Relaxed surfaces of ZrNbC2 (P63/mmc)

Miller indices refer to the conventional cell with roughly a = 3.2 Å, c = 10.7 Å. A slab's termination, or an adsorbate's site, needn't be the most stable one. Unless it was free, the lattice is the bulk crystal's, which may come from another functional.

A (10-10) slab (16 C, 8 Nb and 8 Zr atoms), relaxed in r2SCAN:
32
Lattice="3.2249 0 0 0 10.7226 0 0 0 27.1023" pbc="T T F"
Nb 1.612 2.681 7.841
C 0 1.314 8.39
C 0 4.047 8.39
Zr 1.612 0.016 9.42
Zr 1.612 5.345 9.42
Nb 0 2.681 10.315
C 0 6.737 10.276
C 0 9.347 10.276
Nb 1.612 8.042 11.146
C 1.612 1.33 11.217
C 1.612 4.031 11.217
Zr 0 5.374 12.181
Zr 0 10.71 12.181
Nb 1.612 2.681 13.06
C 1.612 6.753 13.084
C 1.612 9.331 13.084
C 0 1.392 14.018
C 0 3.969 14.018
Nb 0 8.042 14.043
Zr 1.612 0.012 14.922
Zr 1.612 5.349 14.922
C 0 6.691 15.885
C 0 9.393 15.885
Nb 0 2.681 15.957
C 1.612 1.376 16.826
C 1.612 3.985 16.826
Nb 1.612 8.042 16.787
Zr 0 5.377 17.682
Zr 0 10.707 17.682
C 1.612 6.675 18.712
C 1.612 9.409 18.712
Nb 0 8.042 19.261

A (10-12) slab (20 C, 10 Nb and 10 Zr atoms), relaxed in r2SCAN:
40
Lattice="3.2249 0 0 0 12.0903 0 0 0 27.8327" pbc="T T F"
C 0 2.3 7.71
Nb 0 0.606 8.664
C 1.612 11.059 8.676
Zr 1.612 3.29 8.808
Zr 0 9.56 9.015
C 1.612 7.685 9.168
Nb 0 6.389 9.58
C 1.612 1.357 9.994
C 0 4.275 10.279
Nb 1.612 11.481 11.053
C 0 9.887 11.222
Zr 0 2.225 11.453
Zr 1.612 8.283 11.514
C 0 6.602 11.64
Nb 1.612 4.962 11.826
C 0 0.101 12.454
C 1.612 2.976 12.89
Nb 0 10.173 13.52
C 1.612 8.581 13.745
Zr 1.612 0.884 13.916
Zr 0 6.929 13.916
C 1.612 5.277 14.088
Nb 0 3.685 14.313
C 1.612 10.882 14.943
C 0 1.667 15.379
Nb 1.612 8.896 16.007
C 0 7.256 16.193
Zr 1.612 5.576 16.319
Zr 0 11.633 16.38
C 0 3.972 16.611
Nb 1.612 2.377 16.779
C 0 9.583 17.554
C 1.612 0.411 17.839
Nb 0 7.47 18.253
C 1.612 6.173 18.665
Zr 0 4.299 18.818
Zr 1.612 10.569 19.025
Nb 0 1.162 19.169
C 1.612 2.8 19.157
C 0 11.558 20.123

A (10-13) slab (40 C, 20 Nb and 20 Zr atoms), relaxed in r2SCAN:
80
Lattice="6.4498 0 0 1.6124 13.6079 0 0 0 26.0034" pbc="T T F"
Zr 6.451 4.15 7.615
C 6.45 1.984 8.181
C 3.227 1.614 8.255
C 3.227 8.341 8.459
C 6.449 8.353 8.49
Nb 1.599 6.981 8.646
Nb 4.851 6.978 8.646
C 3.2 11.826 8.607
C 6.476 11.826 8.586
Zr 1.611 10.264 8.653
Zr 4.838 10.254 8.665
Nb 4.839 13.421 8.917
Nb 1.612 13.514 8.857
C 1.565 4.744 8.956
C 4.887 4.744 8.954
Zr 1.66 2.505 9.622
Zr 4.793 2.505 9.624
C 1.586 0.249 10.333
C 4.864 0.25 10.338
Nb 3.227 5.162 10.535
Nb 6.448 5.158 10.638
C 1.601 6.823 10.697
C 4.849 6.823 10.697
Zr 3.224 8.507 10.87
Zr 6.45 8.516 10.891
C 1.614 10.125 10.876
C 4.836 10.142 10.879
Nb 3.206 11.72 11.02
Nb 6.471 11.737 11.015
C 3.224 3.031 11.245
C 6.45 3.035 11.258
Zr 3.223 0.817 11.928
Zr 6.451 0.825 11.908
C 1.607 12.165 12.522
C 4.842 12.157 12.508
Nb 1.608 3.465 12.801
Nb 4.842 3.466 12.799
C 3.225 5.058 12.862
C 6.45 5.08 12.89
Zr 1.612 6.73 13.002
Zr 4.837 6.73 13.002
C 3.225 8.379 13.114
C 6.45 8.401 13.142
Nb 1.617 9.995 13.202
Nb 4.832 9.993 13.205
C 1.618 1.294 13.482
C 4.833 1.302 13.495
Zr 3.223 12.634 14.095
Zr 6.452 12.643 14.075
C 3.225 10.425 14.745
C 6.45 10.428 14.758
Nb 3.203 1.722 14.989
Nb 6.469 1.739 14.983
C 1.61 3.334 15.127
C 4.838 3.318 15.124
Zr 3.225 4.943 15.113
Zr 6.451 4.953 15.133
C 1.624 6.636 15.307
C 4.826 6.637 15.306
Nb 3.227 8.301 15.365
Nb 6.447 8.298 15.468
C 1.639 13.21 15.671
C 4.81 13.209 15.666
Zr 1.565 10.954 16.381
Zr 4.882 10.954 16.38
C 1.66 8.715 17.047
C 4.788 8.715 17.05
Nb 4.835 0.038 17.086
Nb 3.226 13.553 17.147
Zr 1.614 3.196 17.35
Zr 4.836 3.205 17.339
C 3.198 1.633 17.418
C 6.475 1.634 17.396
Nb 1.626 6.478 17.358
Nb 4.823 6.481 17.358
C 3.226 5.106 17.514
C 6.448 5.118 17.544
C 6.448 11.845 17.748
C 3.225 11.475 17.823
Zr 3.223 9.309 18.389

A (11-28) slab (44 C, 22 Nb and 22 Zr atoms), relaxed in r2SCAN:
88
Lattice="5.5857 0 0 0 16.7742 0 0 0 25.3661" pbc="T T F"
C 2.047 1.942 7.613
C 1.769 5.896 7.563
Zr 2.689 8.266 7.623
C 3.538 10.329 7.613
C 3.817 14.283 7.563
Zr 2.897 16.653 7.623
Nb 1.077 3.998 7.734
Nb 4.509 12.385 7.734
C 4.67 0.595 8.523
C 4.795 4.546 8.475
C 0.916 8.982 8.523
C 0.791 12.933 8.475
Zr 0.068 6.858 8.649
Zr 5.518 15.245 8.649
Nb 3.743 2.672 8.714
Nb 1.843 11.059 8.714
Nb 0.914 1.389 9.549
C 3.73 7.754 9.487
Nb 4.672 9.776 9.549
C 1.855 16.141 9.487
C 1.917 3.558 9.618
Zr 2.852 5.655 9.598
C 3.669 11.946 9.618
Zr 2.734 14.042 9.598
Nb 3.712 0.177 10.644
C 4.648 2.251 10.619
C 0.947 6.495 10.629
Nb 1.874 8.565 10.644
C 0.937 10.638 10.619
C 4.639 14.882 10.629
Zr 0.029 4.387 10.698
Zr 5.557 12.774 10.698
C 1.85 1.024 11.587
Nb 4.649 7.337 11.614
C 3.736 9.411 11.587
Nb 0.936 15.724 11.614
Zr 2.798 3.148 11.686
C 3.74 5.268 11.695
Zr 2.787 11.535 11.686
C 1.846 13.655 11.695
C 0.938 8.159 12.641
C 4.648 16.546 12.641
Zr 0 1.894 12.683
C 0.938 4.017 12.726
Nb 1.875 6.088 12.683
Zr 0 10.281 12.683
C 4.648 12.404 12.726
Nb 3.711 14.475 12.683
Zr 2.787 0.641 13.68
C 3.74 6.908 13.671
Zr 2.798 9.028 13.68
C 1.846 15.295 13.671
C 3.736 2.764 13.78
Nb 4.649 4.838 13.752
C 1.85 11.151 13.78
Nb 0.936 13.226 13.752
C 0.937 1.538 14.747
Nb 1.874 3.611 14.722
C 0.947 5.681 14.737
Zr 0.029 7.788 14.668
C 4.648 9.925 14.747
Nb 3.712 11.998 14.722
C 4.639 14.068 14.737
Zr 5.557 16.175 14.668
C 3.669 0.23 15.748
C 1.917 8.617 15.748
Nb 4.672 2.399 15.817
Zr 2.852 6.521 15.768
Nb 0.914 10.786 15.817
Zr 2.734 14.908 15.768
C 3.73 4.422 15.88
C 1.855 12.809 15.88
Nb 1.843 1.117 16.653
Zr 0.068 5.318 16.717
Nb 3.743 9.504 16.653
Zr 5.518 13.705 16.717
C 0.916 3.194 16.843
C 4.67 11.581 16.843
C 4.795 7.63 16.891
C 0.791 16.017 16.891
Nb 1.077 8.178 17.632
Nb 4.509 16.565 17.632
Zr 2.689 3.909 17.743
Zr 2.897 12.297 17.743
C 3.538 1.847 17.754
C 1.769 6.28 17.803
C 2.047 10.234 17.754
C 3.817 14.667 17.803

A (10-11) slab (32 C, 16 Nb and 16 Zr atoms), relaxed in r2SCAN:
64
Lattice="3.2249 0 0 0 22.1608 0 0 0 25.8106" pbc="T T F"
Zr 0 5.173 7.651
Nb 1.612 2.228 7.983
Nb 0 13.347 8.02
C 0 0.771 8.195
C 1.612 11.883 8.217
C 1.612 6.184 8.67
C 0 3.43 8.949
Zr 0 10.406 8.919
C 1.612 14.534 8.89
C 0 18.208 8.927
Zr 1.612 21.447 8.86
C 0 19.662 9.205
C 1.612 8.805 9.416
Nb 0 7.393 9.921
Zr 0 15.648 10.109
Nb 1.612 18.469 10.139
Zr 1.612 4.493 10.293
Nb 0 1.643 10.423
Nb 1.612 12.771 10.426
C 1.612 0.102 10.924
C 0 11.226 10.987
C 1.612 16.688 11.431
C 0 5.579 11.493
Zr 1.612 9.691 11.587
C 0 13.849 11.597
Zr 0 20.765 11.579
C 1.612 2.664 11.688
C 0 8.097 12.076
C 1.612 19.242 12.182
Nb 1.612 6.591 12.692
Nb 0 17.679 12.718
Zr 1.612 14.879 12.853
Zr 0 3.762 12.957
Nb 1.612 0.962 13.092
Nb 0 12.05 13.118
C 0 21.56 13.628
C 1.612 10.544 13.735
C 0 15.977 14.122
C 1.612 4.792 14.213
Zr 0 8.95 14.223
Zr 1.612 20.037 14.232
C 1.612 13.062 14.318
C 0 1.953 14.38
C 1.612 7.415 14.824
C 0 18.539 14.887
Nb 0 5.87 15.385
Nb 1.612 16.998 15.388
Zr 0 14.148 15.518
Nb 0 0.172 15.671
Zr 1.612 2.993 15.701
Nb 1.612 11.248 15.89
C 0 9.836 16.395
C 1.612 21.14 16.605
C 1.612 0.433 16.884
C 0 4.107 16.921
Zr 1.612 8.235 16.892
C 1.612 15.211 16.861
Zr 0 19.355 16.951
C 0 12.457 17.14
C 0 6.758 17.594
C 1.612 17.87 17.615
Nb 1.612 5.294 17.791
Nb 0 16.413 17.828
Zr 1.612 13.468 18.159

A (20-21) slab (32 C, 16 Nb and 16 Zr atoms), relaxed in r2SCAN with the first 27 atoms held:
64
Lattice="3.2249 0 0 1.6124 21.6264 0 0 0 27.6933" pbc="T T F"
Nb 3.225 12.81 11.654
Zr 1.612 20.905 11.77
Nb 1.612 7.374 11.885
C 3.225 16.835 12.178
C 1.612 11.399 12.409
Zr 3.225 4.595 12.462
C 3.225 19.418 12.515
C 1.612 13.981 12.745
Nb 1.612 1.817 13.039
Zr 3.225 9.912 13.154
Nb 1.612 18.006 13.27
C 1.612 5.842 13.563
C 3.225 0.405 13.794
Zr 3.225 15.228 13.847
C 1.612 8.424 13.899
C 3.225 2.988 14.13
Nb 1.612 12.449 14.424
Zr 3.225 20.544 14.539
Nb 3.225 7.013 14.654
C 1.612 16.475 14.948
Zr 1.612 4.234 15.231
C 3.225 11.038 15.179
C 1.612 19.057 15.284
C 3.225 13.62 15.515
Nb 3.225 1.456 15.808
Zr 1.612 9.551 15.924
Nb 3.225 17.646 16.039
Nb 1.612 2.507 7.826
C 3.225 1.025 8.196
C 3.225 3.758 8.543
Zr 3.225 21.282 9.003
Nb 1.612 13.09 9.198
C 1.612 18.099 9.43
C 3.225 11.675 9.571
C 1.612 19.567 9.551
Zr 1.612 4.942 9.756
C 3.225 14.38 9.935
Nb 3.225 2.156 10.27
Zr 1.612 10.264 10.453
Nb 3.225 18.405 10.597
C 3.225 6.198 10.788
C 1.612 0.697 10.972
C 3.225 8.774 11.135
Zr 1.612 15.572 11.051
C 1.612 3.375 11.353
C 3.225 5.432 16.34
C 1.612 0.045 16.57
Zr 1.612 14.843 16.563
C 3.225 8.1 16.689
C 1.612 2.609 16.896
Zr 1.612 20.204 17.236
Nb 3.225 12.03 17.276
Nb 1.612 6.646 17.407
C 3.225 16.059 17.75
Zr 3.225 3.871 17.942
C 1.612 10.688 17.957
C 3.225 18.766 18.148
C 1.612 13.371 18.38
Zr 3.225 9.156 18.648
Nb 1.612 17.405 18.552
C 1.612 5.038 19.131
Zr 3.225 14.502 19.26
C 1.612 7.757 19.494
Nb 3.225 6.315 19.856

A (10-14) slab (24 C, 12 Nb and 12 Zr atoms), relaxed in r2SCAN:
48
Lattice="3.2249 0 0 0 15.4846 0 0 0 25.9591" pbc="T T F"
Nb 0 4.253 7.803
C 1.612 5.636 7.79
C 0 1.961 7.94
Zr 0 7.533 8.211
Zr 0 15.212 8.245
C 1.612 9.101 8.357
C 0 12.731 8.473
Nb 0 10.708 8.876
Nb 1.612 2.174 9.324
C 1.612 15.427 9.681
C 0 3.886 9.775
Zr 1.612 13.135 10.062
Zr 1.612 5.501 10.189
C 0 7.098 10.387
C 1.612 10.845 10.373
Nb 1.612 8.656 10.737
Nb 0 0.178 11.372
C 1.612 1.749 11.653
C 0 13.427 11.713
Zr 0 3.377 12.013
Zr 0 11.155 12.044
C 0 8.858 12.295
C 1.612 5.02 12.391
Nb 0 6.619 12.68
Nb 1.612 13.641 13.279
C 0 15.241 13.568
C 1.612 11.403 13.664
Zr 1.612 1.398 13.946
Zr 1.612 9.106 13.915
C 1.612 6.833 14.246
C 0 3.027 14.306
Nb 1.612 4.598 14.587
Nb 0 11.604 15.222
C 0 9.415 15.586
C 1.612 13.163 15.572
Zr 0 14.76 15.77
Zr 0 7.126 15.897
C 1.612 0.89 16.184
C 0 4.834 16.278
Nb 0 2.602 16.635
Nb 1.612 9.552 17.083
C 1.612 7.53 17.486
C 0 11.16 17.602
Zr 1.612 5.049 17.714
Zr 1.612 12.728 17.748
C 1.612 2.815 18.019
Nb 1.612 0.522 18.156
C 0 14.625 18.169
